Relaxed structures: SrIr2O6

In SrIr2O6, one Ir atom in 6 was replaced by Fe, Rh or Pt. All runs used one cell of 27 atoms, in which the atoms and the lattice relaxed.

Fe substituting for Ir in SrIr2O6 (P-31m), 1 in 6, spin-polarized, relaxed in r2SCAN (VASP) (doubtful):
{"group": "R32", "cell": {"a": 9.043, "c": 15.775}, "sites": [["Fe", "3b", 0, 0, 0.5], ["Ir", "6c", 0, 0, 0.1677], ["Ir", "9e", 0, 0.3209, 0.5], ["O", "18f", 0.0682, 0.2057, 0.9008], ["O", "18f", 0.0859, 0.1977, 0.5651], ["O", "18f", 0.0882, 0.2114, 0.2341], ["Sr", "9d", 0, 0.6748, 0]]}

Fe substituting for Ir in SrIr2O6 (P-31m), 1 in 6, spin-polarized, relaxed in PBEsol (VASP):
{"group": "R32", "cell": {"a": 9.04, "c": 15.543}, "sites": [["Fe", "3b", 0, 0, 0.5], ["Ir", "6c", 0, 0, 0.1663], ["Ir", "9e", 0, 0.3216, 0.5], ["O", "18f", 0.0698, 0.2057, 0.9017], ["O", "18f", 0.0824, 0.1966, 0.5667], ["O", "18f", 0.0883, 0.2117, 0.2329], ["Sr", "9d", 0, 0.6732, 0]]}

Rh substituting for Ir in SrIr2O6 (P-31m), 1 in 6, spin-polarized, relaxed in r2SCAN (VASP) (doubtful):
{"group": "R32", "cell": {"a": 9.157, "c": 15.672}, "sites": [["Ir", "6c", 0, 0, 0.1679], ["Ir", "9e", 0, 0.3293, 0.5], ["O", "18f", 0.075, 0.2051, 0.9004], ["O", "18f", 0.0789, 0.207, 0.2357], ["O", "18f", 0.0862, 0.2105, 0.5667], ["Rh", "3b", 0, 0, 0.5], ["Sr", "9d", 0, 0.6702, 0]]}

Rh substituting for Ir in SrIr2O6 (P-31m), 1 in 6, spin-polarized, relaxed in PBEsol (VASP):
{"group": "R32", "cell": {"a": 9.139, "c": 15.473}, "sites": [["Ir", "6c", 0, 0, 0.3334], ["Ir", "9d", 0, 0.3296, 0], ["O", "18f", 0.0767, 0.2062, 0.4011], ["O", "18f", 0.0809, 0.2077, 0.7342], ["O", "18f", 0.0826, 0.2076, 0.0683], ["Rh", "3a", 0, 0, 0], ["Sr", "9e", 0, 0.6681, 0.5]]}

Pt substituting for Ir in SrIr2O6 (P-31m), 1 in 6, spin-polarized, relaxed in r2SCAN (VASP) (doubtful):
{"group": "R32", "cell": {"a": 9.177, "c": 15.693}, "sites": [["Ir", "6c", 0, 0, 0.1681], ["Ir", "9e", 0, 0.3298, 0.5], ["O", "18f", 0.0749, 0.2035, 0.9003], ["O", "18f", 0.0777, 0.2075, 0.2352], ["O", "18f", 0.0861, 0.2115, 0.5684], ["Pt", "3b", 0, 0, 0.5], ["Sr", "9d", 0, 0.6709, 0]]}

Pt substituting for Ir in SrIr2O6 (P-31m), 1 in 6, spin-polarized, relaxed in PBEsol (VASP) (doubtful):
{"group": "R32", "cell": {"a": 9.16, "c": 15.49}, "sites": [["Ir", "6c", 0, 0, 0.3324], ["Ir", "9d", 0, 0.3304, 0], ["O", "18f", 0.0758, 0.2047, 0.4007], ["O", "18f", 0.0794, 0.2077, 0.7346], ["O", "18f", 0.0852, 0.2103, 0.0692], ["Pt", "3a", 0, 0, 0], ["Sr", "9e", 0, 0.6691, 0.5]]}
